Relaxed crystal structures

Bi2Ge3Te6 (R3m), relaxed in r2SCAN+rVV10:
{"group": "R3m", "cell": {"a": 4.272, "c": 63.262}, "sites": [["Te", "3a", 0, 0, 0], ["Bi", "3a", 0, 0, 0.3611], ["Te", "3a", 0, 0, 0.7287], ["Ge", "3a", 0, 0, 0.0876], ["Te", "3a", 0, 0, 0.4485], ["Ge", "3a", 0, 0, 0.8079], ["Te", "3a", 0, 0, 0.1682], ["Bi", "3a", 0, 0, 0.5345], ["Te", "3a", 0, 0, 0.8964], ["Ge", "3a", 0, 0, 0.2639], ["Te", "3a", 0, 0, 0.6191]]}

Bi2Ge7Te10 (R3m), relaxed in r2SCAN+rVV10:
{"group": "R3m", "cell": {"a": 4.24, "c": 104.416}, "sites": [["Te", "3a", 0, 0, 0], ["Bi", "3a", 0, 0, 0.6836], ["Te", "3a", 0, 0, 0.3714], ["Ge", "3a", 0, 0, 0.0535], ["Te", "3a", 0, 0, 0.7372], ["Ge", "3a", 0, 0, 0.4194], ["Te", "3a", 0, 0, 0.1031], ["Ge", "3a", 0, 0, 0.7853], ["Te", "3a", 0, 0, 0.4691], ["Ge", "3a", 0, 0, 0.1513], ["Te", "3a", 0, 0, 0.835], ["Ge", "3a", 0, 0, 0.5173], ["Te", "3a", 0, 0, 0.2009], ["Ge", "3a", 0, 0, 0.8833], ["Te", "3a", 0, 0, 0.5667], ["Bi", "3a", 0, 0, 0.2533], ["Te", "3a", 0, 0, 0.9375], ["Ge", "3a", 0, 0, 0.6248], ["Te", "3a", 0, 0, 0.3049]]}

Bi2Sn2Ge5Te10 (R3m), relaxed in r2SCAN+rVV10:
{"group": "R3m", "cell": {"a": 4.301, "c": 105.148}, "sites": [["Te", "3a", 0, 0, 0], ["Bi", "3a", 0, 0, 0.6834], ["Te", "3a", 0, 0, 0.3701], ["Sn", "3a", 0, 0, 0.0546], ["Te", "3a", 0, 0, 0.7396], ["Ge", "3a", 0, 0, 0.4221], ["Te", "3a", 0, 0, 0.1047], ["Ge", "3a", 0, 0, 0.7873], ["Te", "3a", 0, 0, 0.4699], ["Ge", "3a", 0, 0, 0.1525], ["Te", "3a", 0, 0, 0.8351], ["Ge", "3a", 0, 0, 0.5178], ["Te", "3a", 0, 0, 0.2003], ["Sn", "3a", 0, 0, 0.8852], ["Te", "3a", 0, 0, 0.5699], ["Ge", "3a", 0, 0, 0.2526], ["Te", "3a", 0, 0, 0.9348], ["Bi", "3a", 0, 0, 0.6216], ["Te", "3a", 0, 0, 0.305]]}

Bi2Ge7Te10 (R3m), relaxed in r2SCAN+rVV10:
{"group": "R3m", "cell": {"a": 4.199, "c": 108.17}, "sites": [["Te", "3a", 0, 0, 0], ["Bi", "3a", 0, 0, 0.35], ["Te", "3a", 0, 0, 0.7034], ["Ge", "3a", 0, 0, 0.0522], ["Te", "3a", 0, 0, 0.4015], ["Ge", "3a", 0, 0, 0.7506], ["Te", "3a", 0, 0, 0.0998], ["Ge", "3a", 0, 0, 0.449], ["Te", "3a", 0, 0, 0.7981], ["Ge", "3a", 0, 0, 0.1473], ["Te", "3a", 0, 0, 0.4964], ["Ge", "3a", 0, 0, 0.8457], ["Te", "3a", 0, 0, 0.1945], ["Bi", "3a", 0, 0, 0.5479], ["Te", "3a", 0, 0, 0.8979], ["Te", "3a", 0, 0, 0.2609], ["Ge", "3a", 0, 0, 0.9407], ["Ge", "3a", 0, 0, 0.6243], ["Te", "3a", 0, 0, 0.3041]]}

Bi2Ge5As2Te11 (R3m), relaxed in r2SCAN+rVV10:
{"group": "R3m", "cell": {"a": 4.206, "c": 112.859}, "sites": [["Te", "3a", 0, 0, 0], ["As", "3a", 0, 0, 0.3466], ["Te", "3a", 0, 0, 0.6961], ["Ge", "3a", 0, 0, 0.0443], ["Te", "3a", 0, 0, 0.393], ["Ge", "3a", 0, 0, 0.7415], ["Te", "3a", 0, 0, 0.0898], ["Bi", "3a", 0, 0, 0.4423], ["Te", "3a", 0, 0, 0.7916], ["Te", "3a", 0, 0, 0.1525], ["Bi", "3a", 0, 0, 0.5018], ["Te", "3a", 0, 0, 0.8542], ["Ge", "3a", 0, 0, 0.2025], ["Te", "3a", 0, 0, 0.551], ["Ge", "3a", 0, 0, 0.8996], ["Te", "3a", 0, 0, 0.248], ["Ge", "3a", 0, 0, 0.5968], ["Te", "3a", 0, 0, 0.9449], ["As", "3a", 0, 0, 0.2944], ["Te", "3a", 0, 0, 0.6411]]}

TlBiGe3Te5 (R3m), relaxed in r2SCAN+rVV10:
{"group": "R3m", "cell": {"a": 4.29, "c": 56.142}, "sites": [["Tl", "3a", 0, 0, 0], ["Te", "3a", 0, 0, 0.7059], ["Bi", "3a", 0, 0, 0.407], ["Te", "3a", 0, 0, 0.107], ["Ge", "3a", 0, 0, 0.8086], ["Te", "3a", 0, 0, 0.5011], ["Ge", "3a", 0, 0, 0.2038], ["Te", "3a", 0, 0, 0.896], ["Ge", "3a", 0, 0, 0.5985], ["Te", "3a", 0, 0, 0.2907]]}

BiInGe3Te5 (R3m), relaxed in r2SCAN+rVV10:
{"group": "R3m", "cell": {"a": 4.3, "c": 54.526}, "sites": [["In", "3a", 0, 0, 0], ["Te", "3a", 0, 0, 0.7025], ["Bi", "3a", 0, 0, 0.4054], ["Te", "3a", 0, 0, 0.1063], ["Ge", "3a", 0, 0, 0.8086], ["Te", "3a", 0, 0, 0.5018], ["Ge", "3a", 0, 0, 0.2051], ["Te", "3a", 0, 0, 0.8981], ["Ge", "3a", 0, 0, 0.601], ["Te", "3a", 0, 0, 0.2945]]}

Bi2Ge7Te10 (Cm), relaxed in r2SCAN+rVV10:
{"group": "Cm", "cell": {"a": 7.571, "b": 4.241, "c": 34.446, "beta": 93.35}, "sites": [["Te", "2a", 0, 0, 0], ["Bi", "2a", 0.6975, 0, 0.0514], ["Te", "2a", 0.3688, 0, 0.112], ["Ge", "2a", 0.0878, 0, 0.1612], ["Te", "2a", 0.7371, 0, 0.2096], ["Ge", "2a", 0.4636, 0, 0.2599], ["Te", "2a", 0.1059, 0, 0.3081], ["Ge", "2a", 0.8328, 0, 0.3584], ["Te", "2a", 0.4735, 0, 0.4067], ["Ge", "2a", 0.2005, 0, 0.457], ["Te", "2a", 0.8405, 0, 0.5053], ["Ge", "2a", 0.5671, 0, 0.5555], ["Te", "2a", 0.2065, 0, 0.6039], ["Ge", "2a", 0.9316, 0, 0.654], ["Te", "2a", 0.5698, 0, 0.7025], ["Ge", "2a", 0.2884, 0, 0.7525], ["Te", "2a", 0.9316, 0, 0.8005], ["Bi", "2a", 0.6375, 0, 0.8626], ["Te", "2a", 0.3064, 0, 0.9137]]}

Bi2Ge7Te10 (R3m), relaxed in r2SCAN+rVV10:
{"group": "R3m", "cell": {"a": 4.225, "c": 106.747}, "sites": [["Te", "3a", 0, 0, 0], ["Bi", "3a", 0, 0, 0.6832], ["Te", "3a", 0, 0, 0.371], ["Ge", "3a", 0, 0, 0.0525], ["Te", "3a", 0, 0, 0.736], ["Bi", "3a", 0, 0, 0.4218], ["Te", "3a", 0, 0, 0.106], ["Ge", "3a", 0, 0, 0.7922], ["Te", "3a", 0, 0, 0.4724], ["Ge", "3a", 0, 0, 0.1591], ["Te", "3a", 0, 0, 0.8391], ["Ge", "3a", 0, 0, 0.526], ["Te", "3a", 0, 0, 0.206], ["Ge", "3a", 0, 0, 0.8929], ["Te", "3a", 0, 0, 0.5729], ["Ge", "3a", 0, 0, 0.2599], ["Te", "3a", 0, 0, 0.9398], ["Ge", "3a", 0, 0, 0.6268], ["Te", "3a", 0, 0, 0.3066]]}
